Relaxed structures from a DFT study of one Ti atom on free-standing pristine monolayer 1H-WSe2, at 6% biaxial tension

They can include metastable forms and reference structures, such as a clean host or a free molecule. Learned potentials proposed many of the starting structures, and made any amorphous part.

A slab (Se54TiW27, net moment 2 μB), relaxed in r2SCAN+rVV10:
82
Lattice="15.7371 9.0858 0 -15.7371 9.0858 0 0 0 17" pbc="T T F"
Se -7.014 4.048 6.398
Se 7.011 4.048 6.398
Se -3.519 4.066 6.404
Se 3.517 4.066 6.404
Se -8.754 7.074 6.407
Se -5.257 7.076 6.391
Se -1.752 7.054 6.407
Se 1.749 7.054 6.407
Se 5.255 7.076 6.391
Se 8.751 7.074 6.407
Se -10.458 10.099 6.404
Se -6.982 10.099 6.391
Se -3.502 10.082 6.391
Se -0.001 10.074 6.398
Se 3.499 10.082 6.391
Se 6.98 10.099 6.391
Se 10.455 10.099 6.404
Se -5.235 13.128 6.407
Se -1.764 13.092 6.404
Se 1.762 13.092 6.404
Se 5.233 13.128 6.407
Se -1.766 1.019 6.51
Se 1.764 1.019 6.51
Se -0.001 4.019 6.465
Se -12.258 7.076 6.464
Se 12.255 7.076 6.465
Se -0.001 16.133 6.51
W -3.611 2.084 8.016
W 3.608 2.083 8.017
W -8.752 5.052 8
W -5.269 5.07 7.996
W -1.77 5.057 8.023
W 1.768 5.057 8.023
W 5.266 5.07 7.997
W 8.75 5.052 8
W -10.474 8.089 8.022
W -6.994 8.083 7.993
W -3.505 8.073 7.993
W -0.001 8.067 8
W 3.503 8.073 7.993
W 6.992 8.083 7.993
W 10.472 8.089 8.023
W -8.714 11.112 7.996
W -5.241 11.1 7.993
W -1.759 11.074 7.996
W 1.756 11.075 7.996
W 5.239 11.1 7.993
W 8.711 11.112 7.996
W -0.001 14.004 8.017
W -3.497 14.111 8.022
W 3.494 14.111 8.022
W -0.001 2.031 8.1
W -13.979 8.07 8.1
W 13.978 8.07 8.1
Se -1.917 1.106 9.633
Se 1.914 1.106 9.634
Se -7.014 4.049 9.593
Se 7.012 4.049 9.594
Se -3.549 4.096 9.614
Se -0.001 4.088 9.639
Se 3.547 4.095 9.614
Se -12.198 7.042 9.639
Se 12.196 7.042 9.639
Se -8.728 7.067 9.601
Se -5.258 7.082 9.594
Se -1.758 7.08 9.601
Se 1.756 7.08 9.601
Se 5.256 7.082 9.594
Se 8.726 7.067 9.601
Se -10.417 10.11 9.614
Se -6.977 10.097 9.594
Se -3.506 10.078 9.594
Se -0.001 10.073 9.593
Se 3.504 10.078 9.594
Se 6.975 10.097 9.594
Se 10.415 10.11 9.614
Se -5.254 13.11 9.601
Se -1.774 13.051 9.614
Se 1.772 13.051 9.614
Se 5.252 13.11 9.601
Se -0.001 15.96 9.633
Ti -0.002 0.001 10.609

A slab (Se54TiW27), relaxed in r2SCAN+rVV10:
82
Lattice="15.7371 9.0858 0 -15.7371 9.0858 0 0 0 17" pbc="T T F"
Se 1.771 1.022 6.187
Se -7.002 4.043 6.184
Se -3.508 4.048 6.19
Se 0.009 4.05 6.188
Se 3.502 4.043 6.185
Se 6.996 4.04 6.182
Se -12.228 7.071 6.19
Se -8.74 7.067 6.176
Se -5.249 7.07 6.176
Se -1.749 7.063 6.183
Se 1.75 7.071 6.176
Se 5.24 7.066 6.176
Se 8.726 7.07 6.187
Se 12.23 7.064 6.25
Se -10.485 10.099 6.184
Se -6.998 10.092 6.176
Se -3.499 10.087 6.184
Se 0 10.088 6.184
Se 3.499 10.092 6.176
Se 6.986 10.099 6.185
Se 10.467 10.11 6.186
Se -5.25 13.111 6.189
Se -1.751 13.097 6.186
Se 1.753 13.109 6.187
Se 5.241 13.126 6.183
Se -1.748 1.019 6.251
Se 0.006 16.147 6.25
W 3.51 2.027 7.79
W 0.061 2.053 7.797
W 8.738 5.047 7.785
W -8.747 5.053 7.779
W -5.255 5.064 7.781
W -1.748 5.051 7.786
W 1.755 5.064 7.781
W 5.247 5.053 7.779
W -13.934 8.113 7.799
W -10.474 8.076 7.781
W -6.995 8.076 7.775
W -3.501 8.071 7.778
W 0.002 8.072 7.779
W 3.496 8.077 7.775
W 6.975 8.075 7.781
W 10.429 8.113 7.796
W -8.738 11.105 7.778
W -5.256 11.089 7.781
W -1.75 11.089 7.789
W 1.758 11.09 7.781
W 5.239 11.104 7.779
W 8.728 11.113 7.79
W 12.179 11.135 7.799
W -3.494 14.067 7.798
W -0.003 14.063 7.796
W 3.498 14.131 7.786
W 13.987 8.076 7.855
Se 1.786 1.032 9.402
Se -1.751 1.095 9.372
Se 6.991 4.037 9.377
Se -7.006 4.053 9.38
Se -3.515 4.072 9.384
Se 0.016 4.072 9.386
Se 3.506 4.053 9.379
Se 12.165 7.023 9.371
Se -12.204 7.065 9.384
Se -8.734 7.068 9.379
Se -5.252 7.075 9.378
Se -1.749 7.07 9.377
Se 1.753 7.076 9.379
Se 5.234 7.067 9.379
Se 8.703 7.065 9.385
Se -10.475 10.098 9.38
Se -7 10.087 9.378
Se -3.505 10.079 9.379
Se 0.006 10.08 9.379
Se 3.501 10.087 9.379
Se 6.976 10.097 9.379
Se 10.451 10.117 9.402
Se -5.267 13.093 9.383
Se -1.75 13.079 9.401
Se 1.768 13.092 9.385
Se 5.247 13.123 9.377
Se 0.073 16.11 9.371
Ti 13.986 8.075 10.824

A slab (Se54TiW27), relaxed in r2SCAN+rVV10:
82
Lattice="15.7371 9.0858 0 -15.7371 9.0858 0 0 0 17" pbc="T T F"
Se -6.982 4.031 6.182
Se -3.501 4.04 6.183
Se 0.02 4.034 6.242
Se 3.541 4.04 6.183
Se -8.726 7.056 6.18
Se -5.234 7.059 6.182
Se -1.739 7.064 6.186
Se 1.779 7.064 6.186
Se 5.275 7.059 6.182
Se 8.767 7.056 6.18
Se -13.961 10.079 6.242
Se -10.458 10.087 6.186
Se -6.971 10.084 6.176
Se -3.48 10.085 6.175
Se 0.02 10.079 6.18
Se 3.52 10.085 6.175
Se 7.011 10.084 6.176
Se 10.498 10.087 6.186
Se 14.002 10.079 6.242
Se -8.714 13.117 6.182
Se -5.226 13.108 6.176
Se -1.728 13.102 6.182
Se 1.768 13.102 6.182
Se 5.267 13.108 6.176
Se -3.48 16.126 6.186
Se 0.02 16.113 6.184
Se 3.52 16.126 6.186
W -3.53 2.043 7.793
W 0.02 2.007 7.847
W -5.242 5.045 7.787
W 5.282 5.045 7.787
W -1.786 5.064 7.793
W 1.827 5.064 7.793
W -10.467 8.061 7.783
W -6.978 8.068 7.777
W -3.488 8.076 7.779
W 0.02 8.069 7.783
W 3.528 8.076 7.779
W 7.018 8.068 7.777
W 10.507 8.061 7.783
W -12.166 11.129 7.793
W -8.707 11.096 7.779
W -5.225 11.093 7.774
W -1.73 11.087 7.777
W 1.771 11.087 7.777
W 5.266 11.093 7.774
W 8.747 11.096 7.779
W -6.968 14.122 7.777
W -3.482 14.106 7.779
W 0.02 14.103 7.787
W 3.522 14.106 7.779
W 7.009 14.122 7.777
W -1.724 17.086 7.794
W 1.764 17.086 7.794
Se -3.515 4.048 9.397
Se 3.555 4.048 9.397
Se 0.02 4.109 9.369
Se -8.721 7.054 9.376
Se -5.237 7.068 9.379
Se -1.745 7.086 9.381
Se 1.786 7.086 9.381
Se 5.278 7.068 9.378
Se 8.762 7.054 9.376
Se -13.896 10.042 9.37
Se 13.937 10.042 9.37
Se -10.436 10.082 9.381
Se -6.966 10.085 9.376
Se -3.482 10.089 9.376
Se 0.02 10.085 9.376
Se 3.523 10.089 9.376
Se 7.006 10.085 9.376
Se 10.476 10.082 9.381
Se -8.705 13.115 9.379
Se -5.228 13.104 9.376
Se -1.734 13.094 9.379
Se 1.775 13.094 9.379
Se 5.269 13.104 9.376
Se 8.745 13.115 9.379
Se -3.496 16.11 9.381
Se 0.02 16.096 9.397
Se 3.536 16.11 9.381
Ti 0.021 2.007 10.825

A slab (Se54TiW27, net moment 2 μB), relaxed in r2SCAN+rVV10:
82
Lattice="15.7371 9.0858 0 -15.7371 9.0858 0 0 0 17" pbc="T T F"
Se 0.181 15.913 6.497
Se -3.624 16.064 6.534
Se 6.96 4.023 6.636
Se 5.282 7.045 6.631
Se -8.769 7.055 6.625
Se -5.277 7.087 6.597
Se -1.759 7.097 6.633
Se 1.786 7.108 6.616
Se -7.061 10.085 6.6
Se -3.534 10.08 6.574
Se 0.025 10.067 6.571
Se 3.573 10.068 6.595
Se -1.762 13.039 6.558
Se 1.825 13.014 6.575
Se -5.322 13.066 6.562
Se 5.291 13.09 6.604
Se 3.526 16.114 6.624
Se -3.483 4.048 6.748
Se 3.474 4.019 6.69
Se -0.013 4.159 6.685
Se 8.76 7.069 6.664
Se -10.577 10.103 6.665
Se 7.066 10.077 6.651
Se 8.759 13.096 6.653
Se 10.612 10.129 6.766
Se 1.618 1.026 6.854
Se 14.08 10.026 7.214
W -1.651 16.543 8.062
W -5.285 5.128 8.243
W -10.51 8.061 8.24
W -7.022 8.084 8.207
W -3.535 8.11 8.201
W 0.019 8.114 8.208
W 3.549 8.089 8.216
W 7.008 8.059 8.249
W 1.796 11.036 8.185
W -8.782 11.088 8.234
W -5.29 11.083 8.184
W -1.75 11.052 8.163
W 5.291 11.088 8.221
W -3.566 14.022 8.154
W 0.056 13.979 8.163
W -7.002 14.096 8.223
W 3.539 14.069 8.206
W 6.996 14.118 8.227
W 3.459 2.018 8.319
W 5.245 5.048 8.254
W -1.739 5.165 8.305
W 1.769 5.161 8.269
W 10.51 8.046 8.283
W 8.78 11.089 8.289
W 1.757 16.959 8.278
W -3.555 2.182 8.509
W 0.053 2.424 8.522
Ti 15.098 9.213 9.512
Se -1.773 13.035 9.746
Se -7.006 4.058 9.849
Se 8.746 7.022 9.846
Se -8.747 7.059 9.822
Se -5.286 7.142 9.825
Se 5.262 7.065 9.847
Se -1.767 7.202 9.838
Se 1.793 7.181 9.834
Se -7.02 10.088 9.811
Se -3.521 10.11 9.785
Se 0.011 10.104 9.794
Se 3.544 10.085 9.815
Se 1.798 13.011 9.789
Se -8.746 13.104 9.837
Se -5.271 13.062 9.805
Se 5.27 13.091 9.827
Se -3.473 15.991 9.793
Se 3.543 16.055 9.847
Se 3.501 4.079 9.873
Se -3.596 4.304 9.926
Se -10.502 10.075 9.863
Se 7.007 10.078 9.854
Se 0.093 15.855 9.899
Se 0.074 4.423 10.008
Se -13.997 10.035 9.976
Se 10.467 10.064 9.957
Se -1.862 1.889 10.503

A slab (Se54TiW27, net moment 2 μB), relaxed in r2SCAN+rVV10:
82
Lattice="15.7371 9.0858 0 -15.7371 9.0858 0 0 0 17" pbc="T T F"
Se -1.87 1.281 6.496
Se 12.097 6.995 6.535
Se -7.011 4.068 6.57
Se -0.024 4.077 6.623
Se -3.559 4.154 6.574
Se 1.721 7.044 6.624
Se 5.199 7.008 6.6
Se 8.651 7.024 6.562
Se -8.693 7.073 6.615
Se -5.236 7.14 6.594
Se -1.76 7.117 6.604
Se -6.999 10.132 6.631
Se 3.495 10.052 6.596
Se 6.958 10.065 6.573
Se 10.407 10.121 6.558
Se -8.777 13.096 6.636
Se 5.262 13.094 6.633
Se 3.457 3.954 6.664
Se -10.525 10.079 6.689
Se -0.021 10.117 6.653
Se -3.482 10.161 6.651
Se -5.239 13.132 6.664
Se 1.759 13.126 6.749
Se 3.59 16.075 6.685
Se -1.664 13.205 6.767
Se -14.044 9.968 6.853
Se -0.02 16.26 7.214
W 13.497 8.466 8.062
W -3.607 2.138 8.163
W -8.705 5.039 8.208
W 1.721 5.034 8.239
W 5.207 5.017 8.233
W -5.287 5.117 8.185
W -1.788 5.11 8.206
W 8.702 5.054 8.223
W 3.486 8.043 8.206
W 6.95 8.043 8.184
W -6.962 8.109 8.216
W -3.494 8.118 8.221
W -0.018 8.079 8.227
W 10.356 8.067 8.154
W 1.794 11.025 8.243
W 5.252 11.05 8.201
W -5.259 11.12 8.249
W 8.692 11.125 8.163
W -0.176 2.122 8.277
W -10.388 8.032 8.268
W -12.265 11.067 8.318
W -8.748 11.098 8.254
W -1.749 11.139 8.29
W 3.599 14.077 8.305
W -3.518 14.158 8.284
W -13.617 7.914 8.522
W 0.107 13.996 8.509
Ti -0.215 17.547 9.513
Se 10.398 10.113 9.746
Se -6.986 4.037 9.793
Se 6.971 4.039 9.836
Se -3.575 4.132 9.788
Se -0.066 4.121 9.846
Se -8.627 7.042 9.833
Se 5.222 7.042 9.811
Se -5.236 7.107 9.815
Se -1.77 7.098 9.827
Se 1.735 7.061 9.821
Se 8.673 7.071 9.805
Se 12.108 7.163 9.794
Se 3.538 10.017 9.825
Se -6.992 10.104 9.847
Se 0.007 10.068 9.849
Se 6.991 10.062 9.784
Se 5.348 13.035 9.838
Se -5.288 13.143 9.846
Se -1.963 1.234 9.898
Se 3.47 4.033 9.862
Se -10.459 10.073 9.873
Se -3.511 10.109 9.854
Se 1.925 12.898 9.926
Se 1.686 1.027 9.975
Se -11.875 6.934 10.007
Se -1.793 13.111 9.958
Se 0.701 15.607 10.504

A slab (Se54TiW27, net moment 2 μB), relaxed in r2SCAN+rVV10:
82
Lattice="15.7371 9.0858 0 -15.7371 9.0858 0 0 0 17" pbc="T T F"
Se -0.001 4.222 6.839
Se -3.473 4.274 6.818
Se -11.974 6.921 6.822
Se 8.501 6.91 6.814
Se -1.77 1.234 6.872
Se 3.439 3.983 6.902
Se -8.635 7.012 6.889
Se 5.175 7.011 6.897
Se 11.971 6.987 6.884
Se -5.216 7.123 6.896
Se 1.747 7.113 6.891
Se -1.727 7.187 6.89
Se -10.523 10.027 6.904
Se 7.049 10.039 6.897
Se 10.608 10.019 6.943
Se -7.017 10.075 6.889
Se 3.554 10.065 6.887
Se -3.488 10.155 6.898
Se 0.025 10.151 6.899
Se -8.842 13.031 6.893
Se 5.373 13.038 6.893
Se -5.338 13.073 6.9
Se 1.89 13.05 6.899
Se 8.819 13.072 6.898
Se -1.72 13.194 6.917
Se 0.349 16.007 6.86
Se -14.077 10.011 6.957
W -0.025 2.328 8.5
W -3.445 2.426 8.5
W -8.639 4.994 8.5
W 5.174 4.985 8.5
W 8.606 4.974 8.5
W -5.208 5.102 8.5
W 1.73 5.104 8.5
W -1.737 5.189 8.5
W 10.111 7.807 8.5
W -10.375 7.985 8.5
W 6.926 8.005 8.5
W -6.959 8.08 8.5
W 0.021 8.146 8.499
W 3.487 8.072 8.499
W -3.475 8.151 8.5
W 12.491 8.901 8.5
W -12.292 11.038 8.5
W -8.784 11.035 8.5
W 5.317 11.036 8.5
W 8.801 11.049 8.5
W -5.285 11.083 8.5
W 1.829 11.07 8.5
W -1.731 11.167 8.5
W -3.598 14.07 8.5
W 0.162 14.052 8.5
W 3.664 14.058 8.5
W 2.14 16.93 8.5
Ti -0.315 17.826 8.5
Se -14.077 10.011 10.042
Se -1.77 1.234 10.128
Se 3.439 3.983 10.097
Se -8.636 7.012 10.11
Se 5.175 7.011 10.103
Se 11.971 6.987 10.116
Se -5.215 7.123 10.103
Se 1.747 7.113 10.108
Se -1.727 7.187 10.109
Se -10.523 10.027 10.095
Se 7.048 10.039 10.103
Se 10.608 10.018 10.057
Se -7.017 10.075 10.11
Se 3.554 10.064 10.112
Se -3.488 10.155 10.101
Se 0.025 10.151 10.1
Se -8.843 13.03 10.106
Se 5.373 13.038 10.106
Se -5.338 13.073 10.1
Se 1.89 13.05 10.1
Se 8.819 13.072 10.102
Se -1.72 13.194 10.083
Se 0.349 16.007 10.14
Se 0 4.222 10.16
Se -3.473 4.274 10.181
Se -11.973 6.921 10.177
Se 8.501 6.91 10.186

A slab (Se54TiW27, net moment 2 μB), relaxed in r2SCAN+rVV10:
82
Lattice="15.7371 9.0858 0 -15.7371 9.0858 0 0 0 17" pbc="T T F"
Se -0.005 4.278 6.798
Se 12.028 6.948 6.798
Se 3.699 16.034 6.798
Se 1.777 1.03 6.923
Se 6.96 4.022 6.9
Se -3.497 4.062 6.901
Se 3.487 4.062 6.901
Se -8.68 7.041 6.895
Se 8.67 7.041 6.895
Se -5.23 7.072 6.892
Se -1.764 7.14 6.895
Se 1.754 7.139 6.895
Se 5.22 7.072 6.892
Se -10.479 10.08 6.901
Se -7.006 10.076 6.892
Se -3.516 10.112 6.892
Se -0.005 10.13 6.9
Se 3.506 10.112 6.892
Se 6.996 10.076 6.892
Se 10.469 10.08 6.901
Se 13.95 10.115 6.923
Se -5.308 13.079 6.895
Se -1.777 13.118 6.901
Se 1.766 13.118 6.901
Se 5.297 13.08 6.895
Se 8.767 13.108 6.9
Se -0.004 16.116 6.923
Ti -0.005 0.001 8.5
W 3.537 2.045 8.5
W -0.006 2.478 8.5
W 8.695 5.023 8.5
W -5.232 5.061 8.5
W -1.744 5.135 8.5
W 1.734 5.134 8.5
W 5.222 5.061 8.5
W -13.597 7.849 8.5
W 13.588 7.847 8.5
W -10.427 8.026 8.5
W 10.417 8.026 8.5
W -6.965 8.066 8.5
W -3.51 8.112 8.5
W -0.005 8.127 8.5
W 3.5 8.112 8.5
W 6.955 8.066 8.5
W -8.746 11.083 8.5
W -5.277 11.082 8.5
W -1.774 11.115 8.5
W 1.764 11.116 8.5
W 5.267 11.082 8.5
W 8.737 11.083 8.5
W 12.191 11.131 8.5
W -3.582 14.1 8.5
W -0.005 14.084 8.5
W 3.571 14.1 8.5
W 7.032 14.109 8.5
Se 1.776 1.03 10.078
Se 6.96 4.022 10.1
Se -3.497 4.062 10.099
Se 3.487 4.062 10.099
Se -8.68 7.041 10.105
Se 8.67 7.041 10.105
Se -5.23 7.071 10.108
Se -1.764 7.14 10.105
Se 1.754 7.139 10.105
Se 5.22 7.072 10.108
Se -10.479 10.08 10.099
Se -7.006 10.076 10.108
Se -3.516 10.112 10.108
Se -0.005 10.13 10.1
Se 3.506 10.112 10.108
Se 6.996 10.076 10.108
Se 10.469 10.08 10.099
Se 13.951 10.115 10.078
Se -5.308 13.079 10.105
Se -1.777 13.118 10.099
Se 1.766 13.118 10.099
Se 5.297 13.08 10.105
Se 8.767 13.108 10.1
Se -0.005 16.116 10.078
Se -0.005 4.278 10.202
Se 12.028 6.948 10.202
Se 3.699 16.034 10.202

A slab (Se54TiW27, net moment 2 μB), relaxed in r2SCAN+rVV10:
82
Lattice="15.7371 9.0858 0 -15.7371 9.0858 0 0 0 17" pbc="T T F"
Se 11.958 6.905 6.633
Se 3.491 4.009 6.84
Se 6.97 4.025 6.803
Se -6.995 4.055 6.785
Se -3.502 4.102 6.817
Se 5.232 7.043 6.788
Se -8.733 7.075 6.796
Se -5.247 7.108 6.774
Se -1.738 7.086 6.793
Se 1.76 7.072 6.796
Se 8.664 7.056 6.761
Se -10.52 10.106 6.84
Se -7.022 10.096 6.788
Se -3.497 10.102 6.786
Se 0.013 10.088 6.785
Se 3.531 10.075 6.774
Se 6.999 10.093 6.786
Se 10.496 10.156 6.792
Se -5.295 13.062 6.761
Se -1.694 13.098 6.793
Se 1.801 13.088 6.817
Se 5.267 13.124 6.793
Se -1.733 1.186 6.875
Se 0.023 4.054 6.865
Se -12.215 7.079 6.865
Se 0.161 16.078 6.875
Se 1.714 0.99 6.97
W 13.852 7.997 7.858
W 10.387 8.102 8.338
W -3.528 14.031 8.338
W 5.24 5.045 8.415
W 8.727 5.039 8.38
W -8.727 5.051 8.394
W -5.267 5.113 8.384
W -1.743 5.109 8.422
W 1.778 5.089 8.428
W -10.442 8.082 8.428
W -6.989 8.092 8.391
W -3.495 8.097 8.386
W 0.01 8.089 8.394
W 3.513 8.074 8.391
W 6.966 8.065 8.386
W -8.748 11.102 8.415
W -5.27 11.087 8.386
W -1.738 11.099 8.389
W 1.794 11.055 8.384
W 5.264 11.097 8.386
W 8.742 11.118 8.389
W 3.552 14.109 8.422
W 3.501 2.022 8.486
W -3.545 2.133 8.457
W 0.074 14.037 8.458
W 0.009 2.125 8.571
W -13.893 8.032 8.571
Se 12.259 7.079 9.768
Se 7.001 4.043 10.004
Se -6.989 4.053 9.99
Se 3.514 4.067 10.047
Se -3.557 4.177 10.012
Se -8.696 7.061 10.008
Se -5.246 7.111 9.994
Se -1.747 7.12 10.007
Se 1.766 7.111 10.008
Se 5.242 7.067 10.005
Se 8.714 7.065 9.975
Se -10.458 10.097 10.048
Se -6.996 10.093 10.005
Se -3.499 10.104 9.987
Se 0.014 10.093 9.99
Se 3.534 10.074 9.994
Se 7 10.091 9.987
Se 10.464 10.101 9.991
Se 1.838 13.003 10.012
Se -5.263 13.101 9.975
Se -1.758 13.099 9.991
Se 5.292 13.099 10.007
Se 1.774 1.025 10.138
Se 0.043 4.195 10.063
Se -12.083 7.027 10.063
Ti 14.447 8.341 10.092
Se -1.805 1.617 10.367
Se 0.498 15.801 10.367

A slab (Se54TiW27, net moment 2 μB), relaxed in r2SCAN+rVV10:
82
Lattice="15.7371 9.0858 0 -15.7371 9.0858 0 0 0 17" pbc="T T F"
Se -3.46 4.305 6.796
Se 8.544 6.926 6.797
Se 0.298 15.997 6.79
Se -1.745 1.154 6.908
Se -6.944 4.039 6.899
Se 3.499 4.02 6.899
Se 0.035 4.082 6.904
Se -12.113 7.031 6.892
Se 5.213 7.035 6.898
Se 12.132 7.017 6.909
Se -8.675 7.054 6.887
Se -5.22 7.135 6.898
Se 1.768 7.08 6.887
Se -1.696 7.153 6.892
Se -13.939 10.078 6.897
Se -10.468 10.062 6.895
Se -6.982 10.097 6.887
Se -3.466 10.127 6.899
Se 0.055 10.116 6.896
Se 3.556 10.068 6.888
Se 7.032 10.076 6.899
Se 10.542 10.081 6.915
Se -8.777 13.06 6.892
Se -5.252 13.096 6.904
Se -1.695 13.114 6.897
Se 1.857 13.057 6.893
Se 5.32 13.097 6.9
W 0.091 2.061 8.5
W -3.438 2.507 8.5
W -8.675 5.045 8.499
W 5.235 5.011 8.499
W -5.204 5.121 8.5
W 1.772 5.078 8.499
W -1.726 5.154 8.5
W 10.113 7.808 8.5
W -13.837 8.043 8.5
W -10.404 8.046 8.499
W 6.965 8.028 8.5
W -6.969 8.102 8.499
W -3.456 8.128 8.499
W 0.05 8.115 8.499
W 3.501 8.066 8.499
W 12.356 9.036 8.5
W -12.214 11.08 8.499
W -8.737 11.067 8.499
W -5.246 11.095 8.5
W -1.699 11.119 8.5
W 1.833 11.069 8.499
W 5.295 11.072 8.499
W 8.763 11.109 8.5
W 0.119 14.044 8.5
W -7.06 14.085 8.5
W -3.473 14.058 8.5
W 3.585 14.099 8.499
Ti -1.21 16.866 8.5
Se -1.745 1.155 10.092
Se -6.945 4.039 10.1
Se 3.499 4.02 10.1
Se 0.036 4.083 10.095
Se -12.113 7.031 10.106
Se 5.213 7.035 10.101
Se 12.132 7.017 10.091
Se -8.675 7.054 10.111
Se -5.22 7.135 10.101
Se 1.768 7.08 10.111
Se -1.696 7.153 10.107
Se -13.939 10.078 10.102
Se -10.467 10.062 10.103
Se -6.982 10.096 10.111
Se -3.466 10.127 10.1
Se 0.055 10.116 10.103
Se 3.556 10.068 10.111
Se 7.032 10.076 10.1
Se 10.542 10.081 10.085
Se -8.777 13.06 10.107
Se -5.252 13.096 10.096
Se -1.694 13.114 10.103
Se 1.858 13.056 10.106
Se 5.321 13.097 10.098
Se -3.46 4.306 10.203
Se 8.544 6.926 10.203
Se 0.298 15.997 10.21
